Relaxed crystal structures

Sc4O4SeS (P-6m2), relaxed in r2SCAN+rVV10:
{"group": "P-6m2", "cell": {"a": 3.545, "c": 12.681}, "sites": [["S", "1a", 0, 0, 0], ["Se", "1b", 0, 0, 0.5], ["Sc", "2h", "1/3", "2/3", 0.141], ["Sc", "2i", "2/3", "1/3", 0.3499], ["O", "2i", "2/3", "1/3", 0.1813], ["O", "2h", "1/3", "2/3", 0.3098]]}

Sc4O4SeS (P2/m), relaxed in r2SCAN+rVV10:
{"group": "P2/m", "cell": {"a": 6.146, "b": 3.545, "c": 6.34, "beta": 89.94}, "sites": [["S", "1a", 0, 0, 0], ["Se", "1e", 0.5, 0.5, 0], ["Sc", "2m", 0.3308, 0, 0.2939], ["Sc", "2n", 0.8361, 0.5, 0.2881], ["O", "2m", 0.668, 0, 0.3719], ["O", "2n", 0.1654, 0.5, 0.3727]]}

Sc2O2S (P-3m1), relaxed in r2SCAN+rVV10:
{"group": "P-3m1", "cell": {"a": 3.522, "c": 6.242}, "sites": [["S", "1a", 0, 0, 0], ["Sc", "2d", "1/3", "2/3", 0.2863], ["O", "2d", "1/3", "2/3", 0.6295]]}

Sc4O4SeS (P-3m1), relaxed in r2SCAN+rVV10:
{"group": "P-3m1", "cell": {"a": 3.546, "c": 12.678}, "sites": [["S", "1a", 0, 0, 0], ["Se", "1b", 0, 0, 0.5], ["Sc", "2d", "1/3", "2/3", 0.1405], ["Sc", "2d", "1/3", "2/3", 0.6505], ["O", "2d", "1/3", "2/3", 0.8186], ["O", "2d", "1/3", "2/3", 0.3091]]}

Sc4O4SeS (P63/mmc), relaxed in r2SCAN+rVV10:
{"group": "P6_3/mmc", "cell": {"a": 3.547, "c": 25.331}, "sites": [["S", "2a", 0, 0, 0], ["Se", "2b", 0, 0, 0.25], ["Sc", "4f", "1/3", "2/3", 0.0703], ["Sc", "4f", "1/3", "2/3", 0.6749], ["O", "4f", "1/3", "2/3", 0.5907], ["O", "4f", "1/3", "2/3", 0.1548]]}

Sc4O4SeS (Pmmn), relaxed in r2SCAN+rVV10:
{"group": "Pmmn", "origin": 2, "cell": {"a": 3.546, "b": 12.68, "c": 6.141}, "sites": [["S", "2a", 0.25, 0.25, 0.2506], ["Se", "2b", 0.25, 0.75, 0.2505], ["Sc", "4e", 0.25, 0.3959, 0.5812], ["Sc", "4e", 0.25, 0.6048, 0.9147], ["O", "4e", 0.25, 0.4356, 0.9172], ["O", "4e", 0.25, 0.5642, 0.5839]]}
